Relaxed structures: R-3m NaTmS2(10-14) on Fm-3m SrS(100)

5 cells of NaTmS2(10-14) on 8 of SrS(100), with [3-2-1-1] along [011]; the film is strained by −2.2% and −4.1% in the plane and +2.0% along its normal. The learned potential PET-MAD placed the film on the substrate, for up to three pairs of terminations. DFT then relaxed up to 6 Å on each side of the interface, with the rest of the substrate held and the rest of the film rigid, and the same atoms of each slab alone.

The interface (35 Na, 118 S, 48 Sr and 35 Tm atoms), relaxed in r2SCAN+rVV10:
236
Lattice="8.5205 0 0 0 17.041 0 0 0 50.4" pbc="T T F"
S 0.004 0.003 7.35
S 4.264 0.003 7.35
Sr 2.134 2.133 7.396
Sr 6.394 2.133 7.396
S 0.004 4.264 7.35
S 4.264 4.264 7.35
Sr 2.134 6.393 7.396
Sr 6.394 6.393 7.396
S 0.004 8.524 7.35
S 4.264 8.524 7.35
Sr 2.134 10.653 7.396
Sr 6.394 10.653 7.396
S 0.004 12.784 7.35
S 4.264 12.784 7.35
Sr 2.134 14.913 7.396
Sr 6.394 14.913 7.396
Sr 0.005 0.004 10.338
Sr 4.265 0.004 10.338
Sr 0.005 4.264 10.338
Sr 4.265 4.264 10.338
Sr 0.005 8.524 10.338
Sr 4.265 8.524 10.338
Sr 0.005 12.785 10.338
Sr 4.265 12.785 10.338
S 2.133 2.134 10.354
S 6.393 2.134 10.354
S 2.133 6.395 10.354
S 6.393 6.395 10.354
S 2.133 10.655 10.354
S 6.393 10.655 10.354
S 2.133 14.915 10.354
S 6.393 14.915 10.354
S 0 0 13.36
S 4.26 0 13.36
Sr 2.13 2.13 13.36
Sr 6.39 2.13 13.36
S 0 4.26 13.36
S 4.26 4.26 13.36
Sr 2.13 6.39 13.36
Sr 6.39 6.39 13.36
S 0 8.521 13.36
S 4.26 8.521 13.36
Sr 2.13 10.651 13.36
Sr 6.39 10.651 13.36
S 0 12.781 13.36
S 4.26 12.781 13.36
Sr 2.13 14.911 13.36
Sr 6.39 14.911 13.36
Sr 0 0 16.373
Sr 4.26 0 16.373
S 2.13 2.13 16.373
S 6.39 2.13 16.373
Sr 0 4.26 16.373
Sr 4.26 4.26 16.373
S 2.13 6.39 16.373
S 6.39 6.39 16.373
Sr 0 8.521 16.373
Sr 4.26 8.521 16.373
S 2.13 10.651 16.373
S 6.39 10.651 16.373
Sr 0 12.781 16.373
Sr 4.26 12.781 16.373
S 2.13 14.911 16.373
S 6.39 14.911 16.373
Sr 6.411 6.383 19.344
S 0.006 0.012 19.365
S 4.242 0.02 19.412
Sr 2.123 2.134 19.41
Sr 6.385 2.132 19.382
S 0.037 4.261 19.399
S 4.238 4.252 19.39
Sr 2.14 6.381 19.425
S 0.028 8.515 19.422
S 4.249 8.503 19.379
Sr 2.125 10.654 19.394
Sr 6.396 10.655 19.388
S 4.262 12.768 19.364
S 8.519 12.78 19.356
Sr 2.139 14.905 19.36
Sr 6.378 14.907 19.389
S 6.48 6.393 22.201
Sr 8.483 0.011 22.299
S 6.382 2.098 22.312
Sr 4.301 8.465 22.319
Sr 0.052 12.841 22.349
S 2.165 14.9 22.272
Sr 4.367 4.174 22.397
Sr 8.495 4.332 22.418
S 2.116 10.631 22.387
S 6.334 10.686 22.359
Sr 4.242 12.746 22.359
S 6.408 14.895 22.353
Sr 4.212 16.982 22.439
Sr 8.475 8.607 22.451
S 1.998 2.175 22.59
S 2.285 6.323 22.69
Na 1.595 10.937 25.284
Tm 1.66 2.326 25.416
S 4.021 3.436 25.386
S 0.578 13.466 25.39
Tm 3.087 5.937 25.477
S 5.571 6.789 25.475
S 2.372 16.872 25.473
S 7.656 1.401 25.722
S 0.629 4.844 25.666
S 7.498 10.059 25.681
S 4.202 11.784 25.731
Na 3.207 14.349 25.683
Na 6.552 4.127 25.77
S 2.448 8.465 25.792
Na 4.985 0.81 25.869
Na 8.232 7.446 25.898
Tm 5.044 9.243 25.944
Tm 6.719 12.561 25.864
S 5.903 15.139 25.89
Tm 8.444 15.936 25.929
S 3.186 5.829 28.244
S 1.576 2.398 28.256
Na 4.138 3.272 28.416
Tm 0.755 4.887 28.445
Tm 7.625 1.531 28.481
Na 5.795 6.605 28.459
Tm 2.404 8.332 28.488
S 4.934 9.233 28.502
Na 7.583 10.031 28.541
Tm 4.107 11.77 28.52
S 6.646 12.614 28.458
Na 0.748 13.407 28.519
Tm 5.841 15.163 28.532
S 8.4 16.001 28.49
Na 2.492 16.897 28.46
S 5.097 0.669 28.645
S 6.76 4.029 28.622
S 1.649 10.874 28.646
S 3.34 14.291 28.634
S 8.437 7.423 28.65
S 7.606 1.469 31.202
S 0.789 4.878 31.202
S 2.494 8.286 31.202
S 4.198 11.694 31.202
S 5.902 15.102 31.202
Tm 5.079 0.642 31.338
Na 1.67 2.348 31.337
Tm 6.784 4.05 31.338
Na 3.374 5.756 31.337
Tm 8.488 7.458 31.338
Na 5.078 9.165 31.337
Tm 1.671 10.867 31.338
Na 6.782 12.573 31.337
Tm 3.375 14.275 31.338
Na 8.486 15.981 31.337
S 4.255 3.227 31.474
S 5.959 6.635 31.474
S 7.663 10.043 31.474
S 0.847 13.452 31.474
S 2.551 16.86 31.474
S 5.115 0.585 34.039
S 6.819 3.993 34.039
S 0.003 7.401 34.039
S 1.707 10.809 34.039
S 3.411 14.217 34.039
Na 7.7 1.463 34.174
Tm 4.293 3.165 34.175
Na 0.883 4.872 34.174
Tm 5.997 6.574 34.175
Na 2.587 8.28 34.174
Tm 7.701 9.982 34.175
Na 4.291 11.688 34.174
Tm 0.884 13.39 34.175
Na 5.995 15.096 34.174
Tm 2.589 16.798 34.175
S 1.764 2.342 34.311
S 3.468 5.751 34.311
S 5.172 9.159 34.311
S 6.876 12.567 34.311
S 0.06 15.975 34.311
S 4.328 3.108 36.876
S 6.032 6.516 36.876
S 7.737 9.924 36.876
S 0.92 13.333 36.876
S 2.624 16.741 36.876
Na 5.209 0.579 37.011
Tm 1.802 2.281 37.012
Na 6.913 3.987 37.011
Tm 3.506 5.689 37.012
Na 0.097 7.395 37.011
Tm 5.21 9.097 37.012
Na 1.801 10.803 37.011
Tm 6.914 12.505 37.012
Na 3.505 14.212 37.011
Tm 0.098 15.914 37.012
S 7.794 1.458 37.148
S 0.977 4.866 37.148
S 2.681 8.274 37.148
S 4.385 11.682 37.148
S 6.09 15.09 37.148
S 1.822 2.284 39.774
S 3.526 5.692 39.774
S 5.231 9.1 39.774
S 6.935 12.508 39.774
S 0.118 15.917 39.774
Tm 7.826 1.411 39.912
Na 4.387 3.13 39.921
Tm 1.01 4.82 39.912
Na 6.091 6.538 39.921
Tm 2.714 8.228 39.912
Na 7.795 9.947 39.921
Tm 4.418 11.636 39.912
Na 0.979 13.355 39.921
Tm 6.122 15.044 39.912
Na 2.683 16.763 39.921
S 5.27 0.56 39.955
S 6.974 3.968 39.955
S 0.158 7.376 39.955
S 1.862 10.785 39.955
S 3.566 14.193 39.955
Tm 5.187 0.6 42.615
Tm 6.891 4.008 42.615
Tm 0.075 7.416 42.615
Tm 1.779 10.824 42.615
Tm 3.483 14.233 42.615
S 7.754 1.448 42.66
S 0.938 4.856 42.66
S 2.642 8.265 42.66
S 4.346 11.673 42.66
S 6.05 15.081 42.66
Na 1.881 2.255 42.778
Na 3.585 5.663 42.778
Na 5.29 9.072 42.778
Na 6.994 12.48 42.778
Na 0.177 15.888 42.778
S 4.467 3.091 42.979
S 6.171 6.499 42.979
S 7.875 9.908 42.979
S 1.059 13.316 42.979
S 2.763 16.724 42.979

The strained slab of R-3m NaTmS2(10-14) alone (35 Na, 70 S and 35 Tm atoms), relaxed in r2SCAN+rVV10:
140
Lattice="8.5205 0 0 0 17.041 0 0 0 30.72" pbc="T T F"
S 3.999 3.3 6.653
S 5.703 6.708 6.654
S 7.407 10.116 6.654
S 0.591 13.525 6.654
S 2.295 16.933 6.653
Na 4.923 0.708 6.789
Na 6.627 4.116 6.787
Na 8.332 7.525 6.794
Na 1.515 10.933 6.791
Na 3.219 14.341 6.79
S 7.595 1.502 6.962
Tm 1.607 2.366 7.024
S 0.778 4.911 6.962
Tm 3.311 5.774 7.024
S 2.482 8.319 6.962
Tm 5.015 9.183 7.024
S 4.186 11.727 6.962
Tm 6.72 12.591 7.024
S 5.891 15.135 6.962
Tm 8.424 15.999 7.024
S 1.532 2.403 9.623
Na 4.151 3.226 9.636
S 3.236 5.812 9.623
Na 5.856 6.634 9.629
S 4.94 9.22 9.623
Na 7.559 10.043 9.638
S 6.644 12.628 9.623
Na 0.743 13.451 9.636
S 8.348 16.036 9.623
Na 2.447 16.859 9.637
Tm 7.524 1.537 9.674
Tm 0.708 4.944 9.675
Tm 2.413 8.353 9.675
Tm 4.116 11.761 9.674
Tm 5.82 15.169 9.674
S 5.039 0.65 9.813
S 6.744 4.058 9.813
S 8.448 7.467 9.813
S 1.631 10.875 9.813
S 3.335 14.283 9.814
S 7.57 1.487 12.387
S 0.753 4.895 12.387
S 2.458 8.304 12.387
S 4.162 11.712 12.387
S 5.866 15.12 12.387
Tm 5.043 0.66 12.523
Na 1.634 2.366 12.522
Tm 6.748 4.068 12.523
Na 3.338 5.774 12.522
Tm 8.452 7.476 12.523
Na 5.042 9.183 12.522
Tm 1.635 10.884 12.523
Na 6.746 12.591 12.522
Tm 3.339 14.293 12.523
Na 8.45 15.999 12.522
S 4.219 3.245 12.659
S 5.923 6.653 12.659
S 7.627 10.061 12.659
S 0.811 13.47 12.659
S 2.515 16.878 12.659
S 5.079 0.603 15.224
S 6.783 4.011 15.224
S 8.487 7.419 15.224
S 1.671 10.827 15.224
S 3.375 14.235 15.224
Na 7.664 1.481 15.359
Tm 4.257 3.183 15.36
Na 0.847 4.89 15.359
Tm 5.961 6.591 15.36
Na 2.551 8.298 15.359
Tm 7.665 10 15.36
Na 4.255 11.706 15.359
Tm 0.849 13.408 15.36
Na 5.96 15.114 15.359
Tm 2.553 16.816 15.36
S 1.728 2.36 15.496
S 3.432 5.769 15.496
S 5.136 9.177 15.496
S 6.84 12.585 15.496
S 0.024 15.993 15.496
S 4.292 3.126 18.061
S 5.997 6.534 18.061
S 7.701 9.942 18.061
S 0.884 13.351 18.061
S 2.588 16.759 18.061
Na 5.173 0.597 18.196
Tm 1.766 2.299 18.196
Na 6.877 4.005 18.196
Tm 3.47 5.707 18.196
Na 0.061 7.413 18.196
Tm 5.174 9.115 18.196
Na 1.765 10.821 18.196
Tm 6.878 12.523 18.196
Na 3.469 14.229 18.196
Tm 0.062 15.931 18.196
S 7.758 1.475 18.333
S 0.941 4.884 18.333
S 2.645 8.292 18.333
S 4.35 11.7 18.333
S 6.054 15.108 18.333
S 1.786 2.302 20.959
S 3.49 5.71 20.959
S 5.195 9.118 20.959
S 6.899 12.526 20.959
S 0.082 15.935 20.959
S 5.234 0.578 21.14
Tm 7.79 1.429 21.097
Na 4.351 3.148 21.106
S 6.938 3.986 21.14
Tm 0.974 4.838 21.097
Na 6.055 6.556 21.106
S 0.122 7.394 21.14
Tm 2.678 8.246 21.097
Na 7.759 9.965 21.106
S 1.826 10.803 21.14
Tm 4.382 11.654 21.097
Na 0.943 13.373 21.106
S 3.53 14.211 21.14
Tm 6.086 15.062 21.097
Na 2.647 16.781 21.106
Tm 5.151 0.618 23.8
S 7.718 1.466 23.845
Tm 6.855 4.026 23.8
S 0.902 4.874 23.845
Tm 0.039 7.434 23.8
S 2.606 8.283 23.845
Tm 1.743 10.842 23.8
S 4.31 11.691 23.845
Tm 3.447 14.251 23.8
S 6.014 15.099 23.845
Na 1.845 2.273 23.963
Na 3.549 5.681 23.963
Na 5.254 9.09 23.963
Na 6.958 12.498 23.963
Na 0.141 15.906 23.963
S 4.431 3.109 24.163
S 6.135 6.517 24.163
S 7.84 9.925 24.163
S 1.023 13.334 24.163
S 2.727 16.742 24.163
